Relaxed crystal structures

VSeF2 (P21/c), relaxed in r2SCAN+U+rVV10:
{"group": "P2_1/a", "cell": {"a": 5.225, "b": 13.435, "c": 3.871, "beta": 94.24}, "sites": [["V", "4e", 0.94, 0.1488, 0.9483], ["Se", "4e", 0.2947, 0.0115, 0.106], ["F", "4e", 0.1214, 0.2738, -0.0507], ["F", "4e", 0.9466, 0.1567, 0.4491]]}

VSeF2 (Pmmn), relaxed in r2SCAN+U+rVV10:
{"group": "Pmmn", "origin": 2, "cell": {"a": 6.455, "b": 7.292, "c": 6.06}, "sites": [["V", "4c", 0, 0, 0], ["Se", "4e", 0.25, 0.0882, 0.3172], ["F", "4e", 0.25, 0.5544, 0.8352], ["F", "4f", 0.502, 0.25, 0.8872]]}

VSeF2 (I4/mmm), relaxed in r2SCAN+U+rVV10:
{"group": "I4/mmm", "cell": {"a": 12.608, "c": 7.308}, "sites": [["V", "16k", 0.1497, 0.6497, 0.25], ["Se", "16m", 0.1545, 0.1545, 0.1626], ["F", "16n", 0, 0.3569, 0.1853], ["F", "16l", 0.1897, 0.389, 0]]}

VSeF2 (P21), relaxed in r2SCAN+U+rVV10:
{"group": "P2_1", "cell": {"a": 4.86, "b": 4.727, "c": 50.801, "beta": 91.28}, "sites": [["V", "2a", 0.2535, 0.0045, 0.0159], ["V", "2a", 0.7604, 0.5046, 0.0475], ["V", "2a", 0.2676, 0.0046, 0.0795], ["V", "2a", 0.7753, 0.5046, 0.1113], ["V", "2a", 0.283, 0.0045, 0.1431], ["V", "2a", 0.7903, 0.5045, 0.175], ["V", "2a", 0.2978, 0.0049, 0.2068], ["V", "2a", 0.8058, 0.5033, 0.2386], ["V", "2a", 0.3128, 0, 0.2702], ["F", "2a", 0.5644, 0.3024, 0.0158], ["F", "2a", 0.9426, 0.7067, 0.0158], ["F", "2a", 0.4498, 0.8031, 0.0477], ["F", "2a", 0.0712, 0.206, 0.0476], ["F", "2a", 0.5781, 0.305, 0.0794], ["F", "2a", 0.957, 0.7044, 0.0794], ["F", "2a", 0.4664, 0.8054, 0.1113], ["F", "2a", 0.0841, 0.2036, 0.1113], ["F", "2a", 0.5906, 0.3077, 0.1431], ["F", "2a", 0.9753, 0.7012, 0.1431], ["F", "2a", 0.4859, 0.8099, 0.1749], ["F", "2a", 0.0954, 0.2, 0.1749], ["F", "2a", 0.6006, 0.3128, 0.2068], ["F", "2a", 0.9961, 0.6964, 0.2066], ["F", "2a", 0.5073, 0.8121, 0.2379], ["F", "2a", 0.0999, 0.1906, 0.2384], ["F", "2a", 0.5896, 0.3018, 0.2658], ["F", "2a", 1.0316, 0.6973, 0.2662], ["Se", "2a", 0.3215, 0.9466, 0.3376], ["Se", "2a", 0.6217, 0.7835, 0.3062], ["Se", "2a", 1.0339, 0.201, 0.309], ["Se", "2a", 0.3718, 0.3537, 0.4081], ["Se", "2a", 0.7008, 0.4052, 0.3745], ["Se", "2a", 1.0381, 0.6927, 0.3957], ["Se", "2a", 0.3393, 0.8652, 0.4812], ["Se", "2a", 0.676, 0.8507, 0.4482], ["Se", "2a", 1.0091, 0.1847, 0.4631]]}

VSeF2 (P1), relaxed in r2SCAN+U+rVV10:
{"group": "P1", "cell": {"a": 5.053, "b": 5.289, "c": 46.578, "alpha": 87.82, "beta": 88.83, "gamma": 90.04}, "sites": [["V", "1a", 0, 0, 0], ["V", "1a", 0.4955, 0.5, -0.0004], ["V", "1a", -0.0164, 0.0214, 0.0786], ["V", "1a", 0.484, 0.5215, 0.0785], ["V", "1a", -0.0313, 0.0509, 0.1568], ["V", "1a", 0.469, 0.5508, 0.1568], ["V", "1a", -0.046, 0.081, 0.235], ["V", "1a", 0.4536, 0.581, 0.2351], ["V", "1a", -0.0615, 0.1102, 0.3132], ["V", "1a", 0.4397, 0.6101, 0.3135], ["V", "1a", -0.0749, 0.131, 0.3917], ["V", "1a", 0.4193, 0.6306, 0.3927], ["V", "1a", -0.1046, 0.0531, 0.4723], ["V", "1a", 0.4316, 0.566, 0.4754], ["V", "1a", 0.394, 0.1673, 0.5292], ["V", "1a", 0.0258, 0.1542, 0.8087], ["V", "1a", 0.5228, -0.0733, 0.8615], ["V", "1a", 0.0026, 0.0464, 0.9189], ["V", "1a", 0.5326, 0.5395, 0.9173], ["F", "1a", 0.1781, 0.3246, 0.9913], ["F", "1a", 0.8097, 0.6764, 0.0082], ["F", "1a", 0.682, 0.177, 0.0084], ["F", "1a", 0.3192, 0.8246, 0.9909], ["F", "1a", 0.2935, 0.2027, 0.0885], ["F", "1a", 0.6733, 0.8406, 0.0687], ["F", "1a", 0.7983, 0.3405, 0.0687], ["F", "1a", 0.1707, 0.7027, 0.0884], ["F", "1a", 0.159, 0.3699, 0.147], ["F", "1a", 0.7782, 0.7322, 0.1669], ["F", "1a", 0.6559, 0.2323, 0.1668], ["F", "1a", 0.2822, 0.8698, 0.147], ["F", "1a", 0.2629, 0.2623, 0.2452], ["F", "1a", 0.644, 0.9001, 0.2252], ["F", "1a", 0.7672, 0.4001, 0.2253], ["F", "1a", 0.1406, 0.7624, 0.2451], ["F", "1a", 0.1292, 0.4295, 0.3037], ["F", "1a", 0.75, 0.7915, 0.3234], ["F", "1a", 0.6253, 0.2914, 0.3234], ["F", "1a", 0.2531, 0.9291, 0.3037], ["F", "1a", 0.2404, 0.3054, 0.4011], ["F", "1a", 0.6085, 0.9543, 0.384], ["F", "1a", 0.7375, 0.4553, 0.3843], ["F", "1a", 0.0992, 0.8066, 0.4004], ["F", "1a", 0.1085, 0.0051, 0.0395], ["F", "1a", 0.375, 0.5059, 0.0393], ["F", "1a", 0.8534, 0.0353, 0.1178], ["F", "1a", 0.5984, 0.5355, 0.1178], ["F", "1a", 0.0843, 0.0658, 0.196], ["F", "1a", 0.3391, 0.5653, 0.196], ["F", "1a", 0.8233, 0.0951, 0.2742], ["F", "1a", 0.5681, 0.5961, 0.2744], ["F", "1a", 0.048, 0.127, 0.3525], ["F", "1a", 0.3176, 0.6245, 0.353], ["F", "1a", 0.8358, 0.145, 0.4317], ["F", "1a", 0.4775, 0.6462, 0.4335], ["F", "1a", 0.924, -0.0185, 0.9602], ["F", "1a", 0.5785, 0.4791, 0.9594], ["Se", "1a", 0.3927, 0.1025, 0.4746], ["Se", "1a", -0.0643, 0.6015, 0.4711], ["Se", "1a", -0.1036, 0.0887, 0.5256], ["Se", "1a", 0.4046, 0.6197, 0.5286], ["Se", "1a", 0.4862, 0.0567, 0.5828], ["Se", "1a", 0.8029, 0.3682, 0.5965], ["Se", "1a", 0.1125, 0.086, 0.6161], ["Se", "1a", 0.3887, 0.5801, 0.6523], ["Se", "1a", 0.71, 0.8645, 0.6693], ["Se", "1a", 0.0313, 0.5658, 0.6863], ["Se", "1a", 0.3029, 0.0779, 0.7224], ["Se", "1a", 0.6131, 0.3527, 0.7407], ["Se", "1a", -0.0726, 0.0292, 0.7558], ["Se", "1a", 0.528, 0.0249, 0.8089], ["Se", "1a", 0.0511, 0.571, 0.8003], ["Se", "1a", 0.0251, 0.0265, 0.8611], ["Se", "1a", 0.5376, 0.4929, 0.8637], ["Se", "1a", 0.5027, 0.0154, 0.9151], ["Se", "1a", 0.0395, 0.5132, 0.9188]]}

VSeF2 (P-1), relaxed in r2SCAN+U+rVV10:
{"group": "P-1", "cell": {"a": 3.144, "b": 7.665, "c": 32.367, "alpha": 88.73, "beta": 87, "gamma": 90.03}, "sites": [["V", "2i", 0.0308, 0.3518, 0.4427], ["V", "2i", 0.2163, 0.121, 0.0625], ["V", "2i", 0.2161, 0.621, 0.0624], ["V", "2i", 0.3483, 0.1381, 0.813], ["V", "2i", 0.3543, 0.6376, 0.8135], ["V", "2i", 0.4299, 0.8453, 0.6303], ["Se", "2i", 0.0422, 0.0359, 0.4212], ["Se", "2i", 0.0735, 0.4013, 0.364], ["Se", "2i", 0.388, 0.8889, 0.7065], ["Se", "2i", 0.4114, 0.1339, 0.667], ["Se", "2i", 0.4671, 0.3938, 0.5607], ["Se", "2i", 0.4988, 0.7662, 0.5028], ["F", "2i", 0.108, 0.3607, 0.2243], ["F", "2i", 0.1499, 0.8556, 0.2243], ["F", "2i", 0.1532, 0.8664, 0.1497], ["F", "2i", 0.184, 0.3648, 0.1494], ["F", "2i", 0.2152, 0.3711, 0.0623], ["F", "2i", 0.2173, 0.871, 0.0625], ["F", "2i", 0.2822, 0.3756, 0.9748], ["F", "2i", 0.2452, 0.876, 0.9748], ["F", "2i", 0.2857, 0.3824, 0.9002], ["F", "2i", 0.3222, 0.882, 0.9002], ["F", "2i", 0.3515, 0.3879, 0.8123], ["F", "2i", 0.3515, 0.8881, 0.8118]]}
